Relaxed structures from a DFT study of interstitial Cl at the 1/2⟨111⟩ edge dislocation in W (Im-3m)

They can include metastable forms and reference structures, such as a clean host or a free molecule. Learned potentials proposed many of the starting structures, and made any amorphous part.

The defect in the dipole's cell (ClW609), relaxed in PBEsol with the first 426 atoms held:
610
Lattice="39.8148 0 0 0.4843 31.2347 -2.5757 0 0 7.7272" pbc="T T T"
W 19.298 15.622 -1.289
W 0.711 15.689 -1.291
W 3.355 15.82 -1.294
W 16.659 15.759 -1.286
W 6.01 15.929 -1.294
W 14.012 15.882 -1.284
W 8.679 15.984 -1.291
W 11.351 15.967 -1.287
W 0.592 20.234 -1.29
W 3.272 20.339 -1.292
W 16.762 20.297 -1.286
W 5.967 20.417 -1.292
W 11.377 20.444 -1.288
W 14.076 20.389 -1.286
W 8.672 20.455 -1.29
W 0.388 24.712 -1.285
W 3.152 24.807 -1.289
W 16.925 24.777 -1.291
W 5.909 24.88 -1.291
W 8.663 24.918 -1.29
W 11.415 24.911 -1.289
W 14.168 24.861 -1.289
W 40.011 29.091 -1.287
W 3.028 29.21 -1.289
W 17.08 29.177 -1.29
W 5.849 29.31 -1.29
W 14.257 29.289 -1.29
W 8.653 29.368 -1.291
W 11.45 29.361 -1.29
W 5.374 9.097 -0.057
W 7.901 9.272 -0.063
W 0.574 0.068 -0.001
W 17.627 0.074 -0.002
W 3.426 0.197 -0.001
W 14.772 0.211 -0.003
W 6.273 0.311 -0.003
W 11.928 0.324 0
W 9.102 0.365 -0.002
W 31.789 4.123 0.001
W 23.455 4.192 0
W 34.573 4.195 0
W 20.657 4.295 0.002
W 37.372 4.295 -0.003
W 0.37 4.408 -0.006
W 17.84 4.415 0.005
W 3.21 4.536 -0.01
W 14.991 4.553 0.006
W 6.105 4.687 -0.01
W 12.079 4.715 -0.001
W 9.093 4.819 0
W 23.569 8.638 -0.002
W 26.292 8.576 -0.002
W 29.019 8.553 -0.001
W 31.748 8.574 0.001
W 34.474 8.634 0.002
W 20.855 8.729 0.001
W 37.193 8.722 -0.002
W 18.154 8.838 0.008
W 39.901 8.827 -0.008
W 2.76 8.949 -0.023
W 15.489 8.968 0.026
W 10.375 9.293 0.041
W 29.024 13.022 -0.001
W 31.713 13.048 0.002
W 23.664 13.137 -0.005
W 26.338 13.055 -0.004
W 34.39 13.124 0.003
W 37.052 13.234 0.002
W 21.007 13.252 -0.003
W 18.364 13.384 -0.001
W 39.701 13.363 0
W 2.523 13.502 -0.004
W 15.731 13.528 0.002
W 5.157 13.643 -0.005
W 7.801 13.742 -0.004
W 13.098 13.666 0.002
W 10.452 13.753 0
W 18.472 17.949 0.001
W 39.592 17.923 -0.003
W 2.43 18.047 -0.005
W 5.097 18.148 -0.005
W 15.82 18.071 0.002
W 7.779 18.21 -0.003
W 10.468 18.217 0
W 13.151 18.166 0.002
W 2.308 22.552 -0.002
W 5.031 22.632 -0.004
W 15.933 22.578 -0.001
W 7.758 22.681 -0.003
W 10.486 22.687 -0.001
W 13.212 22.651 0
W 2.158 26.983 0
W 16.072 27.02 -0.002
W 4.952 27.076 -0.002
W 7.733 27.134 -0.003
W 10.508 27.145 -0.002
W 13.285 27.104 -0.001
W 38.972 31.217 -0.001
W 12.895 9.13 0.063
W 7.845 6.914 1.249
W 36.509 2.071 1.286
W 19.623 2.152 1.289
W 39.346 2.193 1.285
W 2.385 2.325 1.284
W 16.77 2.29 1.288
W 13.895 2.44 1.286
W 5.261 2.468 1.286
W 8.141 2.579 1.282
W 11.014 2.568 1.288
W 28.098 6.325 1.287
W 30.85 6.332 1.288
W 22.591 6.436 1.289
W 25.346 6.362 1.287
W 33.605 6.383 1.288
W 19.829 6.534 1.292
W 36.365 6.465 1.286
W 17.058 6.646 1.3
W 39.13 6.564 1.281
W 2.091 6.674 1.271
W 4.908 6.789 1.259
W 14.248 6.765 1.31
W 11.331 6.902 1.325
W 25.418 10.831 1.284
W 28.12 10.79 1.286
W 30.826 10.796 1.288
W 33.528 10.847 1.29
W 22.728 10.913 1.284
W 36.219 10.936 1.29
W 20.054 11.022 1.287
W 38.894 11.047 1.287
W 17.401 11.149 1.293
W 1.731 11.175 1.279
W 4.355 11.326 1.27
W 14.775 11.3 1.302
W 6.958 11.479 1.267
W 9.565 11.543 1.288
W 12.173 11.461 1.306
W 22.818 15.442 1.283
W 36.124 15.464 1.291
W 20.178 15.576 1.285
W 38.766 15.598 1.287
W 1.592 15.734 1.284
W 17.539 15.714 1.289
W 14.896 15.844 1.292
W 4.239 15.86 1.281
W 12.24 15.945 1.29
W 6.899 15.955 1.283
W 9.57 15.986 1.287
W 1.483 20.271 1.284
W 17.653 20.261 1.288
W 4.169 20.369 1.283
W 6.868 20.435 1.285
W 12.278 20.431 1.289
W 14.973 20.361 1.29
W 9.574 20.457 1.287
W 1.309 24.746 1.289
W 17.845 24.745 1.283
W 4.072 24.835 1.286
W 15.086 24.836 1.286
W 6.828 24.898 1.285
W 9.58 24.921 1.286
W 12.332 24.899 1.287
W 1.141 29.131 1.288
W 18.025 29.135 1.285
W 3.97 29.246 1.286
W 6.786 29.336 1.285
W 12.383 29.343 1.285
W 15.196 29.255 1.286
W 9.586 29.374 1.285
W 3.644 8.994 2.544
W 6.228 9.16 2.504
W 8.746 9.3 2.54
W 18.579 0.028 2.575
W 1.525 0.112 2.575
W 4.377 0.238 2.574
W 15.724 0.166 2.573
W 7.218 0.338 2.571
W 12.874 0.291 2.574
W 10.042 0.362 2.574
W 32.716 4.143 2.576
W 24.384 4.164 2.575
W 35.505 4.226 2.575
W 21.591 4.258 2.577
W 38.308 4.331 2.572
W 1.313 4.449 2.568
W 18.781 4.373 2.579
W 15.946 4.505 2.583
W 4.167 4.583 2.566
W 7.089 4.737 2.574
W 13.058 4.661 2.581
W 10.076 4.81 2.566
W 24.476 8.614 2.573
W 27.2 8.563 2.574
W 29.928 8.555 2.576
W 32.656 8.59 2.577
W 21.758 8.696 2.575
W 35.381 8.661 2.577
W 19.052 8.8 2.581
W 38.098 8.755 2.572
W 0.982 8.865 2.564
W 16.375 8.921 2.593
W 13.754 9.07 2.625
W 11.222 9.255 2.642
W 27.232 13.038 2.573
W 29.921 13.024 2.576
W 24.554 13.105 2.571
W 32.607 13.068 2.578
W 21.891 13.211 2.572
W 35.28 13.158 2.579
W 19.244 13.339 2.574
W 37.936 13.276 2.577
W 0.766 13.408 2.574
W 16.608 13.479 2.577
W 3.401 13.55 2.571
W 13.976 13.623 2.578
W 6.037 13.683 2.571
W 11.336 13.732 2.577
W 8.685 13.758 2.573
W 37.831 17.834 2.575
W 19.353 17.905 2.576
W 0.66 17.966 2.572
W 16.705 18.033 2.577
W 3.317 18.084 2.57
W 14.043 18.138 2.578
W 5.99 18.174 2.571
W 8.675 18.219 2.573
W 11.364 18.205 2.576
W 0.498 22.487 2.577
W 16.838 22.548 2.574
W 3.215 22.581 2.572
W 14.12 22.63 2.576
W 5.939 22.653 2.572
W 8.667 22.688 2.573
W 11.395 22.68 2.575
W 40.102 26.911 2.577
W 3.09 27.016 2.574
W 17.005 26.986 2.572
W 5.88 27.1 2.573
W 8.658 27.144 2.573
W 11.433 27.137 2.574
W 14.212 27.08 2.574
W 20.015 31.216 2.575
W 3.022 6.712 3.841
W 5.87 6.835 3.829
W 5.223 11.382 3.842
W 7.826 11.514 3.846
W 20.57 2.109 3.864
W 37.454 2.111 3.861
W 0.48 2.236 3.86
W 17.724 2.243 3.864
W 3.342 2.372 3.86
W 14.856 2.39 3.862
W 6.223 2.512 3.862
W 11.973 2.532 3.86
W 9.099 2.584 3.859
W 26.263 6.345 3.862
W 29.015 6.322 3.863
W 31.768 6.345 3.864
W 23.51 6.408 3.863
W 34.524 6.407 3.863
W 20.75 6.499 3.866
W 37.286 6.497 3.86
W 0.238 6.599 3.854
W 17.984 6.607 3.872
W 15.193 6.724 3.884
W 8.96 6.919 3.85
W 12.319 6.864 3.899
W 26.318 10.813 3.861
W 29.022 10.786 3.862
W 31.728 10.808 3.864
W 23.624 10.882 3.859
W 34.427 10.874 3.866
W 20.943 10.983 3.861
W 37.113 10.971 3.865
W 18.283 11.105 3.866
W 39.78 11.088 3.86
W 2.609 11.222 3.852
W 15.648 11.246 3.874
W 13.041 11.413 3.883
W 10.437 11.53 3.874
W 21.058 15.53 3.86
W 37.005 15.508 3.865
W 39.646 15.643 3.862
W 18.419 15.668 3.863
W 2.473 15.778 3.858
W 15.778 15.802 3.867
W 5.124 15.897 3.857
W 13.127 15.916 3.867
W 7.788 15.974 3.86
W 10.46 15.981 3.864
W 18.542 20.222 3.863
W 39.518 20.195 3.863
W 2.377 20.306 3.859
W 15.868 20.331 3.865
W 5.068 20.395 3.859
W 7.77 20.447 3.861
W 13.178 20.412 3.865
W 10.476 20.453 3.863
W 2.231 24.778 3.863
W 16.005 24.808 3.861
W 4.99 24.859 3.861
W 7.746 24.911 3.861
W 10.498 24.919 3.862
W 13.25 24.882 3.862
W 18.971 29.092 3.86
W 2.086 29.171 3.863
W 16.137 29.217 3.861
W 4.91 29.28 3.861
W 13.319 29.319 3.861
W 7.72 29.356 3.861
W 10.518 29.371 3.861
W 16.676 0.12 5.149
W 5.325 0.277 5.149
W 13.822 0.253 5.149
W 8.161 0.356 5.148
W 36.438 4.259 5.149
W 39.246 4.369 5.146
W 2.259 4.491 5.142
W 5.133 4.634 5.141
W 11.078 4.768 5.137
W 25.384 8.593 5.149
W 39.001 8.79 5.146
W 1.873 8.905 5.135
W 4.513 9.043 5.108
W 7.064 9.223 5.073
W 28.128 13.027 5.149
W 25.445 13.078 5.147
W 22.777 13.173 5.147
W 20.125 13.295 5.148
W 1.645 13.455 5.149
W 4.278 13.598 5.146
W 6.918 13.717 5.147
W 38.711 17.879 5.149
W 1.544 18.008 5.147
W 4.206 18.118 5.146
W 6.884 18.195 5.147
W 17.742 22.515 5.148
W 4.122 22.608 5.147
W 6.848 22.669 5.148
W 17.939 26.949 5.147
W 6.806 27.119 5.148
W 9.583 27.148 5.149
W 15.141 27.052 5.149
W 39.438 0.025 5.15
W 2.475 0.155 5.151
W 10.984 0.347 5.151
W 25.311 4.14 5.151
W 22.524 4.224 5.152
W 33.644 4.167 5.151
W 19.72 4.334 5.154
W 16.896 4.459 5.158
W 14.028 4.606 5.156
W 8.095 4.783 5.159
W 28.11 8.556 5.15
W 30.838 8.562 5.152
W 33.565 8.611 5.153
W 22.663 8.666 5.15
W 36.287 8.69 5.151
W 19.952 8.763 5.154
W 17.263 8.878 5.163
W 14.616 9.017 5.187
W 12.057 9.2 5.225
W 9.556 9.3 5.156
W 30.817 13.033 5.152
W 33.499 13.094 5.154
W 36.167 13.195 5.154
W 38.819 13.319 5.152
W 17.486 13.431 5.151
W 14.854 13.577 5.154
W 12.218 13.703 5.154
W 9.568 13.762 5.15
W 20.233 17.86 5.15
W 17.589 17.992 5.153
W 14.932 18.106 5.154
W 9.572 18.221 5.15
W 12.259 18.189 5.153
W 1.403 22.52 5.151
W 15.027 22.606 5.151
W 9.577 22.69 5.15
W 12.304 22.668 5.151
W 1.223 26.947 5.152
W 4.022 27.047 5.15
W 12.358 27.123 5.15
W 38.021 31.173 5.15
W 35.567 2.032 6.438
W 21.515 2.067 6.44
W 18.675 2.197 6.44
W 38.399 2.151 6.436
W 1.431 2.28 6.436
W 15.814 2.339 6.439
W 4.301 2.42 6.437
W 12.933 2.49 6.436
W 7.182 2.55 6.436
W 10.057 2.582 6.439
W 27.181 6.332 6.438
W 29.933 6.325 6.439
W 24.428 6.383 6.439
W 32.686 6.362 6.44
W 35.444 6.435 6.438
W 21.671 6.467 6.441
W 38.208 6.53 6.435
W 1.163 6.636 6.426
W 18.907 6.569 6.446
W 3.961 6.749 6.413
W 6.849 6.882 6.393
W 27.219 10.799 6.437
W 29.924 10.788 6.439
W 32.629 10.825 6.441
W 21.835 10.947 6.436
W 24.52 10.855 6.435
W 35.324 10.903 6.442
W 38.005 11.008 6.439
W 0.849 11.131 6.433
W 19.167 11.063 6.44
W 16.523 11.196 6.447
W 3.483 11.273 6.424
W 6.089 11.435 6.417
W 8.694 11.537 6.429
W 35.241 15.422 6.443
W 21.938 15.485 6.435
W 37.886 15.553 6.44
W 16.128 6.685 6.456
W 13.293 6.811 6.466
W 10.273 6.922 6.451
W 13.906 11.357 6.457
W 11.304 11.501 6.455
W 27.285 19.744 -1.289
W 29.907 19.69 -1.278
W 32.517 19.799 -1.281
W 24.678 19.88 -1.286
W 22.06 20.04 -1.285
W 35.125 19.963 -1.287
W 37.755 20.106 -1.289
W 19.423 20.177 -1.286
W 31.911 24.34 -1.283
W 25.21 24.425 -1.278
W 34.708 24.491 -1.281
W 22.422 24.558 -1.288
W 37.463 24.606 -1.287
W 19.672 24.675 -1.29
W 28.537 28.648 -1.3
W 31.429 28.705 -1.31
W 25.643 28.769 -1.279
W 34.315 28.839 -1.298
W 22.762 28.92 -1.286
W 37.178 28.973 -1.289
W 19.913 29.053 -1.289
W 28.259 24.317 -1.199
W 30.551 26.491 -0.075
W 26.238 4.119 -0.001
W 29.012 4.094 -0.001
W 26.375 17.534 0.001
W 29.027 17.479 0.004
W 31.683 17.516 0
W 34.321 17.641 0.002
W 23.739 17.665 0.003
W 21.108 17.809 0.001
W 36.954 17.783 -0.001
W 29.025 21.938 0.005
W 31.555 21.991 0.026
W 26.521 22.055 -0.011
W 23.951 22.215 -0.005
W 34.113 22.189 0.012
W 36.747 22.331 0.002
W 21.313 22.362 -0.001
W 39.421 22.447 0.001
W 18.635 22.477 -0.001
W 27.448 26.476 0.023
W 33.525 26.631 -0.007
W 24.517 26.663 -0.001
W 21.677 26.793 -0.001
W 36.37 26.763 0
W 18.867 26.914 -0.003
W 39.174 26.877 0.001
W 27.61 30.888 -0.002
W 30.434 30.884 -0.003
W 24.766 30.998 0.002
W 33.272 30.972 -0.006
W 21.914 31.13 0.003
W 36.124 31.095 -0.005
W 30.293 24.206 1.081
W 25.279 1.925 1.287
W 28.078 1.868 1.285
W 30.873 1.886 1.285
W 22.457 2.03 1.288
W 33.684 1.965 1.286
W 25.468 15.325 1.285
W 28.136 15.259 1.287
W 30.808 15.267 1.29
W 33.474 15.342 1.292
W 28.155 19.695 1.282
W 30.776 19.715 1.3
W 25.547 19.828 1.287
W 33.385 19.855 1.295
W 22.937 19.992 1.289
W 35.999 20.014 1.288
W 20.306 20.134 1.289
W 38.637 20.149 1.286
W 26.105 24.365 1.254
W 32.909 24.395 1.302
W 23.353 24.518 1.282
W 35.64 24.529 1.293
W 20.587 24.638 1.285
W 38.376 24.643 1.29
W 29.492 28.642 1.281
W 26.593 28.721 1.288
W 32.387 28.736 1.271
W 23.72 28.869 1.293
W 35.274 28.886 1.281
W 20.861 29.009 1.287
W 38.124 29.014 1.288
W 28.423 26.474 2.54
W 27.163 4.106 2.575
W 29.936 4.097 2.575
W 27.258 17.506 2.578
W 29.914 17.479 2.58
W 24.617 17.618 2.578
W 32.562 17.556 2.578
W 35.199 17.689 2.577
W 21.986 17.76 2.576
W 27.336 21.942 2.572
W 29.871 21.871 2.585
W 32.397 22.08 2.599
W 24.802 22.164 2.567
W 34.985 22.24 2.585
W 22.192 22.316 2.572
W 19.529 22.44 2.574
W 37.633 22.37 2.579
W 31.581 26.522 2.555
W 25.48 26.593 2.583
W 34.482 26.681 2.577
W 22.616 26.751 2.572
W 37.305 26.804 2.578
W 19.8 26.876 2.572
W 28.551 30.871 2.572
W 31.376 30.899 2.571
W 25.719 30.954 2.579
W 34.222 31.01 2.569
W 22.867 31.085 2.579
W 37.075 31.137 2.572
Cl 28.924 24.097 2.962
W 26.214 1.899 3.863
W 29.009 1.866 3.861
W 31.808 1.907 3.862
W 23.399 1.994 3.864
W 34.625 2 3.862
W 26.355 15.296 3.861
W 29.025 15.254 3.865
W 31.699 15.285 3.866
W 23.699 15.398 3.859
W 34.359 15.38 3.868
W 29.027 19.682 3.877
W 26.413 19.777 3.858
W 31.643 19.76 3.873
W 23.807 19.937 3.864
W 34.251 19.916 3.866
W 21.185 20.089 3.865
W 36.874 20.061 3.864
W 31.061 24.272 3.923
W 33.801 24.448 3.878
W 24.218 24.469 3.87
W 21.495 24.599 3.858
W 36.55 24.569 3.869
W 18.754 24.711 3.861
W 39.293 24.678 3.865
W 30.462 28.642 3.854
W 27.57 28.665 3.855
W 24.682 28.814 3.868
W 33.354 28.789 3.851
W 36.226 28.932 3.86
W 21.812 28.964 3.865
W 39.071 29.054 3.864
W 26.866 24.28 3.964
W 25.657 22.088 5.15
W 32.549 26.577 5.148
W 20.736 26.835 5.15
W 29.492 30.868 5.146
W 32.324 30.934 5.143
W 35.172 31.052 5.145
W 28.087 4.097 5.151
W 30.861 4.108 5.151
W 28.14 17.486 5.154
W 30.797 17.496 5.155
W 25.495 17.573 5.156
W 33.441 17.599 5.151
W 22.863 17.712 5.152
W 36.075 17.737 5.152
W 28.194 21.927 5.164
W 30.697 21.953 5.207
W 33.243 22.137 5.169
W 23.071 22.266 5.15
W 35.858 22.29 5.158
W 20.422 22.401 5.151
W 38.524 22.41 5.153
W 29.495 26.411 5.159
W 26.456 26.55 5.185
W 23.56 26.707 5.157
W 35.426 26.725 5.153
W 38.24 26.84 5.153
W 26.665 30.92 5.151
W 23.818 31.041 5.155
W 20.963 31.175 5.152
W 27.146 1.881 6.437
W 29.94 1.871 6.436
W 32.745 1.935 6.436
W 24.339 1.957 6.439
W 27.245 15.274 6.439
W 29.916 15.256 6.44
W 32.587 15.312 6.443
W 24.582 15.359 6.436

The defect in the perfect supercell (ClW216), relaxed in PBEsol with the first 32 atoms held:
217
Lattice="21.8559 0 0 10.9279 20.0759 3.8636 0 0 7.7272" pbc="T T T"
W 13.66 0 0
W 12.749 2.231 1.288
W 11.839 0 2.576
W 14.571 0 2.576
W 11.839 13.384 2.576
W 14.571 13.384 2.576
W 13.66 2.231 3.864
W 13.66 11.153 3.864
W 19.124 15.615 3.864
W 30.052 15.615 3.864
W 12.749 0 5.152
W 12.749 8.923 5.152
W 10.017 13.384 5.152
W 12.749 13.384 5.152
W 15.481 13.384 5.152
W 20.945 17.845 5.152
W 23.677 17.845 5.152
W 26.409 17.845 5.152
W 11.839 11.153 6.439
W 14.571 11.153 6.439
W 13.66 8.923 7.727
W 10.928 13.384 7.727
W 13.66 13.384 7.727
W 16.392 13.384 7.727
W 21.856 17.845 7.727
W 24.588 17.845 7.727
W 27.32 17.845 7.727
W 12.749 11.153 9.015
W 18.213 15.615 9.015
W 29.141 15.615 9.015
W 22.767 17.845 10.303
W 25.499 17.845 10.303
W 1.788 2.106 1.331
W 4.606 2.157 1.335
W 7.303 2.223 1.306
W 10.025 2.227 1.296
W 15.475 2.227 1.284
W 18.202 2.225 1.278
W 20.924 2.214 1.271
W 4.583 6.687 1.339
W 7.314 6.702 1.313
W 10.033 6.694 1.299
W 12.753 6.692 1.288
W 23.691 6.707 1.29
W 22.717 4.436 2.494
W 20.011 4.456 2.546
W 6.398 4.455 2.609
W 9.121 4.459 2.59
W 11.842 4.46 2.579
W 14.567 4.46 2.572
W 17.287 4.459 2.563
W 6.395 8.941 2.582
W 9.12 8.93 2.584
W 11.845 8.925 2.578
W 14.566 8.926 2.573
W 17.291 8.929 2.565
W 20.018 8.936 2.561
W 22.761 8.937 2.565
W 25.509 8.943 2.57
W 9.111 13.389 2.576
W 3.691 4.441 2.682
W 21.809 2.165 3.836
W 19.096 6.7 3.836
W 21.82 6.694 3.802
W 27.336 11.195 3.846
W 2.75 2.133 3.854
W 5.481 2.218 3.894
W 8.206 2.225 3.879
W 10.934 2.227 3.869
W 16.383 2.227 3.857
W 19.106 2.221 3.852
W 5.492 6.705 3.88
W 8.219 6.696 3.878
W 10.937 6.692 3.867
W 13.658 6.692 3.863
W 16.377 6.695 3.851
W 24.574 6.715 3.854
W 8.21 11.166 3.864
W 10.935 11.158 3.864
W 16.385 11.157 3.86
W 19.11 11.169 3.854
W 21.853 11.171 3.854
W 24.588 11.182 3.853
W 10.927 15.605 3.864
W 13.661 15.604 3.865
W 16.394 15.608 3.865
W 21.855 15.621 3.863
W 24.587 15.623 3.863
W 27.32 15.621 3.862
W 10.914 20.044 3.863
W 13.665 20.028 3.871
W 16.405 20.052 3.874
W 19.132 20.068 3.874
W 21.86 20.074 3.867
W 23.534 4.239 4.914
W 15.472 4.457 5.144
W 18.188 4.458 5.135
W 20.887 4.458 5.123
W 15.472 8.928 5.145
W 18.19 8.934 5.139
W 20.899 8.978 5.111
W 23.693 8.969 5.133
W 26.46 9.028 5.109
W 18.211 13.389 5.149
W 20.942 13.395 5.147
W 23.677 13.399 5.147
W 26.413 13.404 5.147
W 29.135 17.841 5.15
W 4.582 4.455 5.209
W 7.301 4.455 5.171
W 10.029 4.458 5.159
W 12.75 4.46 5.155
W 7.318 8.947 5.156
W 10.034 8.93 5.155
W 7.293 13.397 5.151
W 10.008 17.828 5.151
W 12.747 17.816 5.154
W 15.487 17.825 5.156
W 18.219 17.837 5.155
W 3.654 2.165 6.446
W 11.841 2.229 6.441
W 14.568 2.229 6.438
W 17.291 2.225 6.432
W 20.019 2.213 6.423
W 22.756 2.172 6.449
W 9.148 6.692 6.449
W 11.846 6.693 6.443
W 14.565 6.692 6.435
W 17.265 6.693 6.428
W 19.934 6.712 6.414
W 22.487 6.915 6.373
W 6.389 11.178 6.437
W 9.117 11.162 6.441
W 17.294 11.161 6.436
W 20.023 11.173 6.434
W 22.76 11.182 6.432
W 25.506 11.188 6.437
W 9.106 15.613 6.441
W 11.836 15.604 6.441
W 14.573 15.604 6.442
W 17.304 15.611 6.441
W 20.035 15.617 6.438
W 22.766 15.621 6.438
W 25.497 15.623 6.438
W 28.232 15.619 6.439
W 11.82 20.019 6.45
W 14.582 20.027 6.447
W 20.042 20.072 6.446
W 28.222 20.072 6.436
W 30.944 20.055 6.432
W 6.389 2.214 6.465
W 9.116 2.226 6.45
Cl 24.187 5.577 6.49
W 6.488 6.712 6.463
W 3.953 6.985 6.455
W 17.319 20.055 6.456
W 21.826 4.443 7.683
W 8.218 4.458 7.747
W 10.938 4.456 7.736
W 13.659 4.46 7.724
W 16.381 4.459 7.72
W 19.108 4.454 7.708
W 8.223 8.936 7.736
W 10.939 8.928 7.733
W 16.377 8.928 7.722
W 19.096 8.943 7.716
W 21.816 8.998 7.742
W 24.579 8.978 7.734
W 8.2 13.391 7.727
W 19.119 13.393 7.725
W 21.853 13.399 7.723
W 24.587 13.401 7.725
W 27.322 13.399 7.725
W 10.921 17.826 7.73
W 13.661 17.816 7.733
W 16.399 17.828 7.733
W 19.129 17.84 7.732
W 30.045 17.837 7.727
W 5.514 4.466 7.759
W 5.519 8.987 7.761
W 2.85 4.161 8.023
W 15.472 6.692 9.011
W 18.192 6.695 8.999
W 20.922 6.699 8.986
W 7.302 11.173 9.018
W 10.025 11.159 9.017
W 15.475 11.158 9.014
W 18.202 11.165 9.011
W 20.932 11.183 9.02
W 23.674 11.178 9.013
W 26.414 11.176 9.014
W 10.015 15.608 9.017
W 12.748 15.604 9.017
W 15.484 15.605 9.018
W 20.943 15.62 9.014
W 23.676 15.623 9.014
W 26.41 15.623 9.013
W 12.743 20.032 9.021
W 15.492 20.045 9.026
W 18.222 20.067 9.026
W 20.95 20.073 9.02
W 26.405 20.074 9.014
W 29.132 20.069 9.01
W 31.859 20.054 9.016
W 17.3 13.387 10.301
W 20.031 13.394 10.3
W 22.765 13.401 10.3
W 25.497 13.403 10.299
W 28.235 13.398 10.3
W 11.834 17.824 10.306
W 14.575 17.824 10.306
W 17.308 17.834 10.307
W 20.038 17.844 10.305
W 28.227 17.844 10.301
W 30.957 17.833 10.303
W 27.315 20.073 11.588
W 30.041 20.066 11.586
